Relaxed structures from a DFT study of a single Co adatom on Co(0001) with Zn in a quarter of its top layer

They can include metastable forms and reference structures, such as a clean host or a free molecule. Learned potentials proposed many of the starting structures, and made any amorphous part.

A clean slab (Co60Zn4, net moment 108.4 μB), relaxed in r2SCAN+rVV10 with the first 32 atoms held:
64
Lattice="9.8556 0 0 4.9278 8.5352 0 0 0 21.5" pbc="T T F"
Co 0 0 2
Co 2.464 0 2
Co 4.928 0 2
Co 7.392 0 2
Co 1.232 2.134 2
Co 3.696 2.134 2
Co 6.16 2.134 2
Co 8.624 2.134 2
Co 2.464 4.268 2
Co 4.928 4.268 2
Co 7.392 4.268 2
Co 9.856 4.268 2
Co 3.696 6.401 2
Co 6.16 6.401 2
Co 8.624 6.401 2
Co 11.088 6.401 2
Co 2.464 1.423 4.003
Co 4.928 1.423 4.003
Co 7.392 1.423 4.003
Co 9.856 1.423 4.003
Co 3.696 3.556 4.003
Co 6.16 3.556 4.003
Co 8.624 3.556 4.003
Co 11.088 3.556 4.003
Co 4.928 5.69 4.003
Co 7.392 5.69 4.003
Co 9.856 5.69 4.003
Co 12.319 5.69 4.003
Co 6.16 7.824 4.003
Co 8.624 7.824 4.003
Co 11.088 7.824 4.003
Co 13.551 7.824 4.003
Co 0 0 6
Co 2.464 0.011 6.04
Co 4.928 0 6
Co 7.392 0.011 6.04
Co 1.242 2.128 6.04
Co 3.686 2.128 6.04
Co 6.17 2.128 6.04
Co 8.614 2.128 6.04
Co 2.464 4.268 6
Co 4.928 4.279 6.04
Co 7.392 4.268 6
Co 9.856 4.279 6.04
Co 3.706 6.396 6.04
Co 6.15 6.396 6.04
Co 8.634 6.396 6.04
Co 11.078 6.396 6.04
Co 4.928 1.429 7.958
Co 9.856 1.429 7.958
Co 3.702 3.553 7.958
Co 6.154 3.553 7.958
Co 8.629 3.553 7.958
Co 11.082 3.553 7.958
Co 7.392 5.697 7.958
Co 12.32 5.697 7.958
Co 6.165 7.821 7.958
Co 8.618 7.821 7.958
Co 11.093 7.821 7.958
Co 13.546 7.821 7.958
Zn 2.464 1.423 8.355
Zn 7.392 1.423 8.355
Zn 4.928 5.69 8.355
Zn 9.856 5.69 8.355

A clean slab (Co60Zn4, net moment 103.7 μB), relaxed in RPBE with the first 32 atoms held:
64
Lattice="10.0624 0 0 5.0312 8.7143 0 0 0 21.9511" pbc="T T F"
Co 0 0 2.042
Co 2.516 0 2.042
Co 5.031 0 2.042
Co 7.547 0 2.042
Co 1.258 2.179 2.042
Co 3.773 2.179 2.042
Co 6.289 2.179 2.042
Co 8.805 2.179 2.042
Co 2.516 4.357 2.042
Co 5.031 4.357 2.042
Co 7.547 4.357 2.042
Co 10.062 4.357 2.042
Co 3.773 6.536 2.042
Co 6.289 6.536 2.042
Co 8.805 6.536 2.042
Co 11.32 6.536 2.042
Co 2.516 1.452 4.087
Co 5.031 1.452 4.087
Co 7.547 1.452 4.087
Co 10.062 1.452 4.087
Co 3.773 3.631 4.087
Co 6.289 3.631 4.087
Co 8.805 3.631 4.087
Co 11.32 3.631 4.087
Co 5.031 5.809 4.087
Co 7.547 5.809 4.087
Co 10.062 5.809 4.087
Co 12.578 5.809 4.087
Co 6.289 7.988 4.087
Co 8.805 7.988 4.087
Co 11.32 7.988 4.087
Co 13.836 7.988 4.087
Co 0 0 6.124
Co 2.516 0.013 6.147
Co 5.031 0 6.124
Co 7.547 0.013 6.147
Co 1.269 2.172 6.147
Co 3.762 2.172 6.147
Co 6.3 2.172 6.147
Co 8.793 2.172 6.147
Co 2.516 4.357 6.124
Co 5.031 4.37 6.147
Co 7.547 4.357 6.124
Co 10.062 4.37 6.147
Co 3.784 6.529 6.147
Co 6.278 6.529 6.147
Co 8.816 6.529 6.147
Co 11.309 6.529 6.147
Co 5.031 1.462 8.1
Co 10.062 1.462 8.1
Co 3.782 3.626 8.1
Co 6.28 3.626 8.1
Co 8.813 3.626 8.1
Co 11.311 3.626 8.1
Co 7.547 5.82 8.1
Co 12.578 5.82 8.1
Co 6.298 7.983 8.1
Co 8.796 7.983 8.1
Co 11.329 7.983 8.1
Co 13.827 7.983 8.1
Zn 2.516 1.452 8.51
Zn 7.547 1.452 8.51
Zn 5.031 5.809 8.51
Zn 10.062 5.809 8.51
